Relaxed structures from a DFT study of Hf on Pt's site at the intrinsic stacking fault on (111) in Pt (Fm-3m)

They can include metastable forms and reference structures, such as a clean host or a free molecule. Learned potentials proposed many of the starting structures, and made any amorphous part.

A guest at one site (HfPt131), relaxed in r2SCAN:
132
Lattice="8.3613 -4.8274 0 0 9.6548 0 0 0 25.1164" pbc="T T T"
Pt 5.575 -3.219 2.231
Pt 1.394 -0.802 2.243
Pt 4.178 -0.803 2.235
Pt 6.969 -0.805 2.231
Pt 0.002 1.608 2.243
Pt 2.785 1.608 2.243
Pt 5.573 1.609 2.231
Pt 1.394 4.019 2.235
Pt 4.18 4.022 2.231
Pt 6.971 4.025 2.235
Pt 0 6.438 2.231
Pt 2.787 6.438 2.231
Pt 6.971 -4.019 4.516
Pt 5.563 -1.603 4.496
Pt 8.36 -1.614 4.516
Pt 1.394 0.805 4.537
Pt 4.178 0.808 4.516
Pt 6.968 0.805 4.504
Pt 2.789 3.214 4.516
Pt 5.585 3.225 4.496
Pt 1.394 5.619 4.496
Pt 4.181 5.632 4.504
Pt 0.005 8.046 4.516
Pt 2.782 8.046 4.516
Pt 4.181 -2.413 6.778
Pt 6.96 -2.409 6.772
Pt 0.001 0.001 6.814
Pt 2.786 0.001 6.814
Pt 5.574 -0.001 6.778
Pt 1.394 2.412 6.814
Pt 4.188 2.418 6.772
Pt 6.967 2.414 6.778
Pt 0 4.828 6.778
Pt 2.787 4.828 6.778
Pt 5.574 4.827 6.778
Pt 1.394 7.232 6.772
Pt 6.982 -0.81 9.047
Pt 5.562 1.599 9.047
Pt 8.359 1.624 9.047
Pt 4.166 4.018 9.047
Pt 5.586 6.427 9.047
Pt 2.79 6.452 9.047
Pt 1.394 -0.792 9.1
Pt 4.196 -0.814 9.056
Pt 0.011 1.603 9.1
Pt 2.776 1.603 9.1
Pt 1.394 4.041 9.056
Pt 6.952 4.014 9.056
Pt 5.58 -1.613 11.346
Pt 6.968 0.805 11.335
Pt 5.568 3.215 11.346
Pt 1.394 5.639 11.346
Pt 4.181 5.632 11.335
Pt 6.974 -4.027 11.36
Pt 2.788 -1.601 11.36
Hf 1.394 0.805 11.409
Pt 4.174 0.8 11.36
Pt 0.007 3.215 11.36
Pt 2.78 3.215 11.36
Pt -0.001 8.054 11.36
Pt 8.337 -3.204 13.673
Pt 4.179 -0.803 13.688
Pt 6.959 -0.796 13.68
Pt 2.811 1.623 13.673
Pt 5.586 1.612 13.68
Pt 8.358 1.597 13.68
Pt 1.394 4.02 13.688
Pt 4.189 4.031 13.68
Pt 6.97 4.024 13.688
Pt 2.79 6.425 13.68
Pt 5.562 6.44 13.68
Pt 1.394 8.822 13.673
Pt 2.793 -1.607 15.99
Pt 5.58 -1.612 15.984
Pt 1.394 0.805 15.972
Pt 4.181 0.798 15.99
Pt 6.968 0.805 15.989
Pt 0.005 3.222 15.99
Pt 2.782 3.222 15.99
Pt 5.569 3.215 15.984
Pt 8.356 3.221 15.99
Pt 1.394 5.639 15.984
Pt 4.181 5.632 15.989
Pt 6.967 5.626 15.99
Pt 4.187 -2.415 18.258
Pt 6.972 -2.416 18.252
Pt 0 0 18.253
Pt 2.787 0 18.253
Pt 5.578 -0.005 18.258
Pt 1.394 2.414 18.253
Pt 4.177 2.411 18.252
Pt 6.962 2.412 18.258
Pt 0.002 4.833 18.258
Pt 2.785 4.833 18.258
Pt 5.57 4.823 18.258
Pt 1.394 7.246 18.252
Pt 5.577 -3.22 20.526
Pt 1.394 -0.803 20.526
Pt 4.182 -0.805 20.527
Pt 6.97 -0.806 20.526
Pt 0.001 1.608 20.526
Pt 2.786 1.608 20.526
Pt 5.571 1.608 20.526
Pt 1.394 4.024 20.527
Pt 4.178 4.021 20.526
Pt 6.967 4.022 20.527
Pt 0 6.44 20.526
Pt 2.787 6.44 20.526
Pt 6.969 -4.023 22.802
Pt 2.787 -1.608 22.802
Pt 5.575 -1.61 22.8
Pt 1.394 0.805 22.807
Pt 4.18 0.804 22.802
Pt 6.968 0.805 22.8
Pt 0.001 3.218 22.802
Pt 2.786 3.218 22.802
Pt 5.573 3.218 22.8
Pt 1.394 5.633 22.8
Pt 4.181 5.632 22.8
Pt 0 8.047 22.802
Pt 4.181 -2.414 25.074
Pt 6.968 -2.414 25.076
Pt 0 0 25.082
Pt 2.787 0 25.082
Pt 5.574 0 25.074
Pt 1.394 2.414 25.082
Pt 4.18 2.413 25.076
Pt 6.967 2.414 25.074
Pt 0 4.828 25.074
Pt 2.787 4.828 25.074
Pt 5.574 4.827 25.074
Pt 1.394 7.242 25.076

A guest at one site (HfPt131), relaxed in r2SCAN:
132
Lattice="8.3613 -4.8274 0 0 9.6548 0 0 0 25.1164" pbc="T T T"
Pt 5.574 -3.218 2.228
Pt 1.398 -0.804 2.237
Pt 4.176 -0.804 2.237
Pt 6.957 -0.798 2.218
Pt 0.002 1.613 2.237
Pt 5.572 1.613 2.237
Pt 1.391 4.019 2.237
Pt 4.183 4.019 2.237
Pt 6.978 4.029 2.218
Pt 0 6.437 2.228
Pt 2.787 6.424 2.218
Pt 2.787 1.609 2.255
Pt 6.967 -4.023 4.506
Pt 5.574 -1.61 4.506
Pt 8.35 -1.603 4.497
Pt 1.393 0.804 4.534
Pt 4.181 0.804 4.534
Pt 6.968 0.805 4.506
Pt 2.787 3.218 4.534
Pt 5.586 3.225 4.497
Pt 1.393 5.632 4.506
Pt 4.181 5.632 4.506
Pt 0 8.045 4.506
Pt 2.787 8.032 4.497
Pt 4.184 -2.395 6.783
Pt 6.982 -2.426 6.783
Pt 2.787 0.015 6.816
Pt 5.592 -0.01 6.784
Pt 1.406 2.406 6.816
Pt 4.168 2.406 6.816
Pt 6.953 2.402 6.783
Pt 0.017 4.821 6.783
Pt 2.787 4.848 6.784
Pt 5.557 4.821 6.783
Pt 8.344 4.817 6.784
Pt 1.39 7.259 6.783
Pt 5.574 -3.218 9.039
Pt 6.978 -0.81 9.047
Pt 6.958 4.017 9.047
Pt 0 6.437 9.039
Pt 2.787 6.448 9.047
Pt 1.396 -0.79 9.06
Pt 4.179 -0.79 9.06
Pt 0.014 1.604 9.06
Hf 2.787 1.609 9.122
Pt 5.561 1.604 9.06
Pt 1.405 4.014 9.06
Pt 4.169 4.014 9.06
Pt 5.578 -1.616 11.345
Pt 6.976 0.805 11.345
Pt 8.357 3.211 11.345
Pt 1.389 5.639 11.345
Pt 4.185 5.639 11.345
Pt 6.959 5.632 11.345
Pt 8.36 -1.608 11.363
Pt 1.371 0.791 11.364
Pt 4.204 0.791 11.364
Pt 2.787 3.245 11.364
Pt 5.576 3.219 11.363
Pt 2.787 8.044 11.363
Pt 5.574 -3.218 13.683
Pt 8.355 -3.209 13.698
Pt 4.175 -0.814 13.698
Pt 6.956 -0.798 13.683
Pt 2.787 1.609 13.683
Pt 5.58 1.619 13.698
Pt 1.382 4.023 13.698
Pt 4.192 4.023 13.698
Pt 6.979 4.03 13.683
Pt 0 6.437 13.683
Pt 2.787 6.423 13.683
Pt 1.399 8.84 13.698
Pt 6.969 -4.021 15.987
Pt 5.572 -1.608 15.987
Pt 8.357 -1.606 15.995
Pt 1.395 0.806 15.987
Pt 4.179 0.806 15.987
Pt 6.966 0.806 15.987
Pt 2.787 3.216 15.987
Pt 5.579 3.221 15.995
Pt 1.393 5.63 15.987
Pt 4.181 5.63 15.987
Pt 0.002 8.046 15.987
Pt 2.787 8.04 15.995
Pt 4.181 -2.414 18.253
Pt 6.967 -2.413 18.253
Pt 0 0 18.255
Pt 2.787 0.001 18.255
Pt 5.574 0 18.255
Pt 1.394 2.413 18.255
Pt 4.18 2.413 18.255
Pt 6.968 2.414 18.253
Pt 0 4.828 18.253
Pt 2.787 4.827 18.255
Pt 5.575 4.828 18.253
Pt 1.393 7.241 18.253
Pt 5.574 -3.218 20.52
Pt 1.393 -0.803 20.526
Pt 4.181 -0.803 20.526
Pt 6.969 -0.806 20.523
Pt 0.001 1.608 20.526
Pt 2.787 1.609 20.53
Pt 5.573 1.608 20.526
Pt 1.395 4.023 20.526
Pt 4.179 4.023 20.526
Pt 6.966 4.022 20.523
Pt 0 6.437 20.52
Pt 2.787 6.438 20.523
Pt 2.787 -1.608 22.798
Pt 5.575 -1.609 22.796
Pt 1.393 0.804 22.806
Pt 4.181 0.804 22.806
Pt 6.968 0.804 22.796
Pt 0.001 3.218 22.798
Pt 2.787 3.219 22.806
Pt 5.573 3.218 22.798
Pt 8.36 3.218 22.796
Pt 1.394 5.633 22.796
Pt 4.18 5.633 22.796
Pt 6.967 5.631 22.796
Pt 4.181 -2.412 25.07
Pt 6.968 -2.415 25.07
Pt 0.002 0.001 25.074
Pt 2.787 0.001 25.081
Pt 5.573 0.001 25.074
Pt 1.395 2.413 25.081
Pt 4.179 2.413 25.081
Pt 6.967 2.412 25.07
Pt 0.001 4.827 25.07
Pt 2.787 4.825 25.074
Pt 5.573 4.827 25.07
Pt 1.393 7.242 25.07

A guest at one site (HfPt131), relaxed in r2SCAN:
132
Lattice="8.3613 -4.8274 0 0 9.6548 0 0 0 25.1164" pbc="T T T"
Pt 5.558 -3.209 2.217
Pt 1.394 -0.805 2.247
Pt 4.18 -0.802 2.23
Pt 6.966 -0.806 2.23
Pt 0 1.61 2.247
Pt 2.804 1.619 2.217
Pt 5.577 1.608 2.23
Pt 1.395 4.021 2.23
Pt 4.181 4.025 2.23
Pt 6.967 4.022 2.247
Pt 0 6.417 2.217
Pt 2.785 6.436 2.23
Pt 6.974 -4.027 4.526
Pt 2.802 -1.618 4.511
Pt 5.586 -1.612 4.515
Pt 1.387 0.801 4.526
Pt 4.172 0.796 4.515
Pt 6.965 0.817 4.515
Pt 0 3.236 4.511
Pt 2.775 3.215 4.515
Pt 5.559 3.21 4.511
Pt 1.397 5.644 4.515
Pt 4.19 5.623 4.515
Pt 0 8.053 4.526
Pt 4.181 -2.414 6.789
Pt 6.975 -2.426 6.789
Hf 0 0 6.794
Pt 2.773 0 6.789
Pt 5.574 0 6.789
Pt 1.386 2.402 6.789
Pt 4.181 2.414 6.789
Pt 6.975 2.426 6.789
Pt 0 4.828 6.789
Pt 2.787 4.827 6.789
Pt 5.588 4.827 6.789
Pt 1.387 7.253 6.789
Pt 1.388 -0.801 9.05
Pt 0 1.603 9.05
Pt 6.973 4.026 9.05
Pt 5.559 -3.21 9.06
Pt 4.172 -0.796 9.057
Pt 6.965 -0.816 9.057
Pt 2.802 1.618 9.06
Pt 5.585 1.612 9.057
Pt 1.396 4.012 9.057
Pt 4.189 4.031 9.057
Pt 0 6.419 9.06
Pt 2.776 6.44 9.057
Pt 6.97 -4.024 11.346
Pt 1.391 0.803 11.346
Pt 0 8.048 11.346
Pt 2.825 -1.631 11.377
Pt 5.593 -1.611 11.364
Pt 4.17 0.789 11.364
Pt 6.959 0.822 11.364
Pt 2.768 3.217 11.364
Pt 5.536 3.196 11.377
Pt 0 3.262 11.377
Pt 1.402 5.649 11.364
Pt 4.191 5.616 11.364
Pt 5.574 -3.218 13.688
Pt 1.392 -0.804 13.679
Pt 4.181 -0.803 13.701
Pt 6.966 -0.805 13.701
Pt 0 1.608 13.679
Pt 2.787 1.609 13.688
Pt 5.575 1.608 13.701
Pt 1.395 4.023 13.701
Pt 4.18 4.024 13.701
Pt 6.969 4.024 13.679
Pt 0 6.436 13.688
Pt 2.786 6.435 13.701
Pt 6.968 -4.023 15.983
Pt 2.782 -1.606 15.989
Pt 5.571 -1.61 15.991
Pt 1.394 0.805 15.983
Pt 4.182 0.808 15.991
Pt 6.97 0.802 15.991
Pt 0 3.212 15.989
Pt 2.79 3.218 15.991
Pt 5.58 3.221 15.989
Pt 1.391 5.629 15.991
Pt 4.179 5.635 15.991
Pt 0 8.046 15.983
Pt 4.18 -2.413 18.252
Pt 6.968 -2.415 18.253
Pt 0 0 18.251
Pt 2.786 0 18.253
Pt 5.574 0 18.253
Pt 1.393 2.412 18.253
Pt 4.181 2.414 18.252
Pt 6.969 2.415 18.253
Pt 0 4.827 18.252
Pt 2.787 4.827 18.253
Pt 5.576 4.828 18.253
Pt 1.393 7.242 18.253
Pt 5.574 -3.218 20.521
Pt 1.393 -0.804 20.526
Pt 4.181 -0.805 20.52
Pt 6.968 -0.805 20.52
Pt 0 1.609 20.526
Pt 2.787 1.609 20.521
Pt 5.574 1.609 20.52
Pt 1.393 4.023 20.52
Pt 4.181 4.023 20.52
Pt 6.968 4.023 20.526
Pt 0 6.437 20.521
Pt 2.787 6.437 20.52
Pt 6.968 -4.023 22.801
Pt 2.785 -1.608 22.797
Pt 5.575 -1.609 22.794
Pt 1.393 0.804 22.801
Pt 4.18 0.804 22.794
Pt 6.967 0.805 22.794
Pt 0 3.216 22.797
Pt 2.786 3.218 22.794
Pt 5.576 3.219 22.797
Pt 1.394 5.633 22.794
Pt 4.181 5.631 22.794
Pt 0 8.046 22.801
Pt 4.169 -2.407 25.058
Pt 6.965 -2.418 25.074
Pt 0 0 25.087
Pt 2.785 0.005 25.074
Pt 5.574 0 25.069
Pt 1.397 2.41 25.074
Pt 4.193 2.421 25.058
Pt 6.973 2.413 25.074
Pt 0 4.814 25.058
Pt 2.787 4.827 25.069
Pt 5.576 4.832 25.074
Pt 1.389 7.24 25.074

A guest at one site (HfPt131), relaxed in r2SCAN:
132
Lattice="8.3613 -4.8274 0 0 9.6548 0 0 0 25.1164" pbc="T T T"
Pt 5.574 -3.218 2.239
Pt 1.4 -0.793 2.238
Pt 4.174 -0.793 2.238
Pt 6.968 -0.805 2.238
Pt 0.013 1.609 2.238
Hf 2.787 1.609 2.238
Pt 5.561 1.609 2.238
Pt 1.4 4.012 2.238
Pt 4.174 4.012 2.238
Pt 6.968 4.023 2.238
Pt 0 6.437 2.239
Pt 2.787 6.436 2.238
Pt 6.977 -4.014 4.517
Pt 5.562 -1.606 4.517
Pt 8.346 -1.6 4.521
Pt 1.4 0.808 4.505
Pt 4.175 0.808 4.505
Pt 6.959 0.814 4.517
Pt 2.787 3.211 4.505
Pt 5.59 3.227 4.521
Pt 1.39 5.619 4.517
Pt 4.184 5.619 4.517
Pt 0.013 8.049 4.517
Pt 2.787 8.028 4.521
Pt 4.182 -2.413 6.797
Pt 6.968 -2.415 6.797
Pt 2.787 -0.001 6.78
Pt 5.589 -0.008 6.809
Pt 1.393 2.414 6.78
Pt 4.181 2.414 6.78
Pt 6.968 2.412 6.797
Pt 0.001 4.828 6.797
Pt 2.787 4.844 6.809
Pt 5.573 4.828 6.797
Pt 8.347 4.819 6.809
Pt 1.392 7.242 6.797
Pt 2.787 1.609 9.049
Pt 5.574 -3.218 9.064
Pt 1.39 -0.801 9.06
Pt 4.184 -0.801 9.06
Pt 6.98 -0.812 9.075
Pt 0.002 1.604 9.06
Pt 5.572 1.604 9.06
Pt 1.399 4.023 9.06
Pt 4.176 4.023 9.06
Pt 6.955 4.016 9.075
Pt 0 6.437 9.064
Pt 2.787 6.451 9.075
Pt 2.787 -1.607 11.36
Pt 5.575 -1.609 11.361
Pt 1.394 0.805 11.357
Pt 4.181 0.805 11.357
Pt 6.969 0.804 11.361
Pt 0.002 3.217 11.36
Pt 2.787 3.218 11.357
Pt 5.572 3.217 11.36
Pt 8.36 3.218 11.361
Pt 1.394 5.633 11.361
Pt 4.18 5.633 11.361
Pt 6.967 5.631 11.361
Pt 5.574 -3.218 13.687
Pt 1.395 -0.804 13.687
Pt 4.179 -0.804 13.687
Pt 6.966 -0.803 13.687
Pt 0.001 1.61 13.687
Pt 2.787 1.609 13.688
Pt 5.573 1.61 13.687
Pt 1.393 4.021 13.687
Pt 4.181 4.021 13.687
Pt 6.97 4.024 13.687
Pt 0 6.437 13.687
Pt 2.787 6.434 13.687
Pt 6.969 -4.022 15.981
Pt 2.787 -1.61 15.982
Pt 5.573 -1.608 15.981
Pt 1.394 0.805 15.987
Pt 4.18 0.805 15.987
Pt 6.967 0.805 15.981
Pt -0.001 3.219 15.982
Pt 2.787 3.217 15.987
Pt 5.575 3.219 15.982
Pt 1.394 5.631 15.981
Pt 4.181 5.631 15.981
Pt 0.001 8.046 15.981
Pt 4.181 -2.413 18.244
Pt 6.968 -2.415 18.244
Pt 0.002 0.001 18.247
Pt 5.573 0.001 18.247
Pt 6.967 2.413 18.244
Pt 0.001 4.828 18.244
Pt 2.787 4.826 18.247
Pt 5.573 4.828 18.244
Pt 1.393 7.242 18.244
Pt 2.787 0.001 18.251
Pt 1.394 2.413 18.251
Pt 4.18 2.413 18.251
Pt 5.574 -3.218 20.515
Pt 1.398 -0.805 20.52
Pt 4.176 -0.805 20.52
Pt 6.957 -0.798 20.504
Pt 0.002 1.613 20.52
Pt 2.787 1.609 20.533
Pt 5.572 1.613 20.52
Pt 1.391 4.019 20.52
Pt 4.183 4.019 20.52
Pt 6.979 4.029 20.504
Pt 0 6.437 20.515
Pt 2.787 6.424 20.504
Pt 6.968 -4.021 22.793
Pt 5.572 -1.61 22.793
Pt 8.346 -1.6 22.78
Pt 1.393 0.804 22.81
Pt 4.182 0.804 22.81
Pt 6.967 0.806 22.793
Pt 2.787 3.219 22.81
Pt 5.589 3.227 22.78
Pt 1.392 5.631 22.793
Pt 4.182 5.631 22.793
Pt 0.002 8.045 22.793
Pt 2.787 8.028 22.78
Pt 4.184 -2.402 25.076
Pt 6.976 -2.423 25.076
Pt 2.787 0.006 25.089
Pt 5.59 -0.009 25.073
Pt 1.399 2.41 25.089
Pt 4.175 2.41 25.089
Pt 6.959 2.405 25.076
Pt 0.012 4.824 25.076
Pt 2.787 4.845 25.073
Pt 5.562 4.824 25.076
Pt 8.346 4.818 25.073
Pt 1.39 7.253 25.076

A guest at one site (HfPt131), relaxed in r2SCAN:
132
Lattice="8.3613 -4.8274 0 0 9.6548 0 0 0 25.1164" pbc="T T T"
Pt 5.559 -3.21 2.244
Pt 1.388 -0.801 2.228
Pt 4.172 -0.796 2.24
Pt 6.964 -0.817 2.24
Pt 0 1.602 2.228
Pt 2.802 1.618 2.244
Pt 5.586 1.612 2.24
Pt 1.397 4.011 2.24
Pt 4.189 4.032 2.24
Pt 6.974 4.026 2.228
Pt 0 6.419 2.244
Pt 2.775 6.44 2.24
Pt 6.967 -4.022 4.508
Pt 2.802 -1.618 4.537
Pt 5.576 -1.608 4.524
Pt 1.394 0.805 4.508
Pt 4.18 0.803 4.524
Pt 6.966 0.806 4.524
Pt 0 3.235 4.537
Pt 2.785 3.219 4.524
Pt 5.559 3.21 4.537
Pt 1.395 5.633 4.524
Pt 4.181 5.63 4.524
Pt 0 8.045 4.508
Pt 4.193 -2.421 6.808
Pt 6.973 -2.413 6.793
Pt 0 0 6.78
Pt 2.785 -0.005 6.793
Pt 5.574 0 6.797
Pt 1.389 2.414 6.793
Pt 4.168 2.406 6.808
Pt 6.965 2.418 6.793
Pt 0 4.842 6.808
Pt 2.787 4.827 6.797
Pt 5.576 4.823 6.793
Pt 1.397 7.245 6.793
Pt 5.578 -3.22 9.06
Pt 1.393 -0.804 9.057
Pt 4.181 -0.804 9.062
Pt 6.968 -0.805 9.062
Pt 0 1.608 9.057
Pt 2.784 1.607 9.06
Pt 5.574 1.609 9.062
Pt 1.394 4.023 9.062
Pt 4.181 4.023 9.062
Pt 6.968 4.023 9.057
Pt 0 6.441 9.06
Pt 2.787 6.437 9.062
Pt 6.968 -4.023 11.354
Pt 2.788 -1.61 11.359
Pt 5.575 -1.609 11.357
Pt 1.393 0.804 11.354
Pt 4.18 0.804 11.357
Pt 6.967 0.805 11.357
Pt 0 3.22 11.359
Pt 2.786 3.218 11.357
Pt 5.573 3.218 11.359
Pt 1.394 5.633 11.357
Pt 4.181 5.631 11.357
Pt 0 8.046 11.354
Pt 5.573 -3.218 13.681
Pt 1.393 -0.804 13.686
Pt 4.18 -0.804 13.683
Pt 6.967 -0.805 13.683
Pt 0 1.609 13.686
Pt 2.788 1.61 13.681
Pt 5.575 1.609 13.683
Pt 1.394 4.022 13.683
Pt 4.181 4.024 13.683
Pt 6.968 4.023 13.686
Pt 0 6.435 13.681
Pt 2.786 6.437 13.683
Pt 6.968 -4.023 15.983
Pt 2.784 -1.607 15.98
Pt 5.574 -1.609 15.977
Pt 1.393 0.804 15.983
Pt 4.181 0.804 15.977
Pt 6.968 0.805 15.977
Pt 0 3.214 15.98
Pt 2.787 3.218 15.977
Pt 5.578 3.22 15.98
Pt 1.394 5.632 15.977
Pt 4.181 5.632 15.977
Pt 0 8.046 15.983
Pt 4.168 -2.406 18.232
Pt 6.965 -2.418 18.247
Pt 2.785 0.005 18.247
Pt 5.574 0 18.243
Pt 1.397 2.41 18.247
Pt 4.193 2.421 18.232
Pt 6.973 2.413 18.247
Pt 0 4.813 18.232
Pt 2.787 4.827 18.243
Pt 5.576 4.832 18.247
Pt 1.389 7.24 18.247
Pt 0 0 18.26
Pt 5.559 -3.21 20.502
Pt 1.394 -0.805 20.532
Pt 4.18 -0.803 20.515
Pt 6.966 -0.806 20.515
Pt 0 1.61 20.532
Pt 2.802 1.618 20.502
Pt 5.576 1.608 20.515
Pt 1.395 4.022 20.515
Pt 4.181 4.025 20.515
Pt 6.967 4.022 20.532
Pt 0 6.419 20.502
Pt 2.785 6.436 20.515
Pt 6.974 -4.026 22.812
Pt 2.802 -1.618 22.796
Pt 5.586 -1.612 22.8
Pt 1.388 0.801 22.812
Pt 4.172 0.796 22.8
Pt 6.964 0.817 22.8
Pt 0 3.236 22.796
Pt 2.775 3.215 22.8
Pt 5.559 3.21 22.796
Pt 1.397 5.644 22.8
Pt 4.189 5.623 22.8
Pt 0 8.052 22.812
Pt 4.181 -2.414 25.078
Pt 6.974 -2.425 25.078
Hf 0 0 25.078
Pt 2.774 0 25.078
Pt 5.574 0 25.078
Pt 1.387 2.402 25.078
Pt 4.181 2.414 25.078
Pt 6.974 2.425 25.078
Pt 0 4.827 25.078
Pt 2.787 4.827 25.078
Pt 5.587 4.827 25.078
Pt 1.387 7.252 25.078
